Relaxed structures from a DFT study of C on Al's site in Al2O3 (R-3c)

They can include metastable forms, forms that only their symmetry keeps from distorting, and reference structures, such as a clean host or a free molecule. Many lattices were held, and may come from another functional. Learned potentials proposed many of the starting structures, and made any amorphous part.

A supercell with the defect (75 Al, 1 C and 114 O atoms, charge +2, net moment 1 μB), relaxed in HSE06:
190
Lattice="4.7596 10.9917 -4.3321 7.1393 -9.6178 -4.3321 -11.8989 -1.374 -4.3321" pbc="T T T"
Al -0.01 0.033 -11.076
Al 0.05 -2.656 -10.653
Al -2.392 1.384 -10.596
Al 2.375 1.352 -10.585
O -3.145 -5.434 -9.874
O -0.751 -4.173 -9.931
O -3.106 -2.791 -9.882
O 4.028 -1.259 -9.752
O -3.321 0.025 -9.753
O 6.203 0.002 -9.756
O -3.082 5.388 -9.759
O 1.665 -2.856 -9.749
O -0.749 -1.311 -9.706
O 1.439 -0.017 -9.746
O -0.747 1.232 -9.735
O 4.019 1.269 -9.748
O 1.636 2.846 -9.734
O -3.114 2.864 -9.748
O -0.93 4.08 -9.732
Al -4.69 -5.548 -9.017
Al -2.462 -1.393 -9.008
Al 0.094 -5.516 -8.926
Al 2.387 -1.376 -8.904
Al 7.134 -1.376 -8.914
Al -0.01 2.704 -8.879
Al 4.751 2.747 -8.903
Al -4.764 2.752 -8.909
Al -2.368 6.873 -8.91
Al -4.764 -8.249 -8.441
Al 2.41 -4.113 -8.423
Al -4.767 0.011 -8.435
Al -0.014 -0.042 -8.415
Al 4.757 -0.001 -8.423
Al 9.507 -0.004 -8.415
Al -2.383 4.111 -8.42
Al 2.364 4.119 -8.383
Al -4.751 8.249 -8.43
O -3.84 -9.604 -7.576
O -6.403 -8.349 -7.581
O -1.671 -8.323 -7.574
O -4.027 -6.727 -7.582
O 0.649 -6.71 -7.551
O -6.11 -5.454 -7.566
O 3.297 -5.494 -7.574
O -1.712 -5.253 -7.573
O 0.703 -4.261 -7.587
O 5.492 -4.238 -7.575
C -2.371 -4.134 -7.581
O -1.714 -3.018 -7.586
O -6.362 -2.635 -7.573
O 3.112 -2.642 -7.567
O 7.845 -2.626 -7.62
O -3.805 -1.392 -7.581
O 0.904 -1.418 -7.577
O 5.671 -1.372 -7.577
O 10.458 -1.37 -7.6
O -1.664 -0.223 -7.568
O -6.4 -0.111 -7.569
O 3.098 -0.122 -7.583
O 7.838 -0.082 -7.623
O -4.027 1.478 -7.579
O 0.716 1.457 -7.58
O 5.476 1.495 -7.587
O 10.243 1.485 -7.574
O -1.462 2.724 -7.584
O 3.297 2.749 -7.589
O -6.216 2.752 -7.569
O 8.062 2.756 -7.584
O -4.027 4.01 -7.582
O 0.717 3.996 -7.576
O 5.482 4.021 -7.595
O -1.643 5.608 -7.603
O 3.106 5.606 -7.576
O -3.835 6.87 -7.586
O 0.923 6.873 -7.578
O -1.65 8.134 -7.594
O -6.407 8.158 -7.586
O -4.034 9.743 -7.584
O -3.659 -4.133 -7.537
O -6.417 5.59 -7.543
Al 7.127 1.383 -6.754
Al -7.13 -6.869 -6.742
Al -2.449 -6.926 -6.678
Al 2.397 -6.872 -6.727
Al 0.084 -2.785 -6.673
Al 4.777 -2.752 -6.734
Al -4.763 -2.663 -6.675
Al 9.448 -2.748 -6.68
Al -7.135 1.379 -6.738
Al -2.379 1.37 -6.742
Al 2.373 1.366 -6.739
Al -4.73 5.494 -6.729
Al -0.007 5.49 -6.732
Al 4.764 5.495 -6.728
Al -2.383 9.623 -6.737
Al 4.764 -5.502 -6.261
Al -7.149 -1.359 -6.254
Al 7.144 -1.356 -6.282
Al -9.525 2.748 -6.282
Al -4.743 2.738 -6.266
Al 4.753 2.747 -6.255
Al -2.375 6.876 -6.26
Al 2.375 -9.613 -6.24
Al -4.797 -5.571 -6.189
Al 0.088 -5.504 -6.151
Al 2.409 -1.374 -6.249
Al -2.42 -1.294 -6.182
Al -0.002 2.738 -6.245
Al 2.375 6.869 -6.224
Al 7.149 6.87 -6.239
O -5.437 -4.004 -5.452
O -0.742 -1.533 -5.455
O 4.031 -9.721 -5.422
O 1.637 -8.112 -5.424
O 6.411 -8.142 -5.421
O 3.842 -6.872 -5.415
O -0.949 -6.839 -5.447
O -3.132 -5.607 -5.398
O 1.698 -5.595 -5.393
O 6.408 -5.633 -5.425
O -0.714 -4.04 -5.397
O 4.07 -4.009 -5.397
O 1.478 -2.763 -5.403
O -8.051 -2.746 -5.416
O -3.275 -2.721 -5.398
O 6.272 -2.741 -5.381
O -10.242 -1.49 -5.422
O -5.486 -1.468 -5.4
O 4.057 -1.492 -5.406
O -7.873 0.13 -5.409
O -3.139 0.143 -5.399
O 1.653 0.092 -5.417
O 6.414 0.126 -5.415
O -0.929 1.347 -5.431
O -10.446 1.367 -5.421
O -5.696 1.4 -5.396
O 3.836 1.369 -5.417
O -3.102 2.637 -5.418
O 1.655 2.62 -5.425
O 6.401 2.647 -5.416
O -7.883 2.675 -5.372
O -5.444 4.229 -5.407
O -0.736 4.228 -5.426
O 4.028 4.232 -5.419
O -3.29 5.5 -5.413
O 1.453 5.49 -5.426
O 6.217 5.502 -5.404
O -0.734 6.757 -5.43
O 4.036 6.756 -5.418
O 6.408 8.35 -5.4
O 1.65 8.363 -5.423
O 3.835 9.628 -5.429
Al 4.762 -8.248 -4.58
Al -9.532 0.003 -4.582
Al 0.006 -0.012 -4.579
Al 4.77 0.005 -4.577
Al -2.371 4.118 -4.577
Al 2.371 4.118 -4.578
Al 4.73 8.255 -4.6
Al -2.381 -4.122 -4.51
Al 2.431 -4.108 -4.54
Al -4.786 0.028 -4.543
Al 2.392 -6.868 -4.078
Al -4.753 -2.734 -4.052
Al 4.811 -2.742 -4.085
Al -7.168 1.377 -4.085
Al -2.383 1.38 -4.086
Al 2.387 1.371 -4.092
Al 0.003 5.492 -4.095
Al 4.741 5.483 -4.091
Al 0.011 -2.762 -4.049
O 0.734 -1.273 -3.258
O -1.458 -0.013 -3.273
O 0.732 1.247 -3.259
O -1.654 2.854 -3.256
O 0.913 4.087 -3.296
O 3.108 5.391 -3.258
O 3.131 -5.377 -3.243
O 0.94 -4.126 -3.238
O -1.645 -2.863 -3.243
O 3.139 -2.858 -3.24
O -4.035 -1.247 -3.243
O -6.23 0.018 -3.244
O 3.32 -0.004 -3.249
O -4.044 1.276 -3.247
O 3.118 2.859 -3.243
Al -2.381 -1.366 -2.397
Al 2.391 -1.374 -2.41
Al 0.005 2.736 -2.427
Al 0.004 0 -1.932
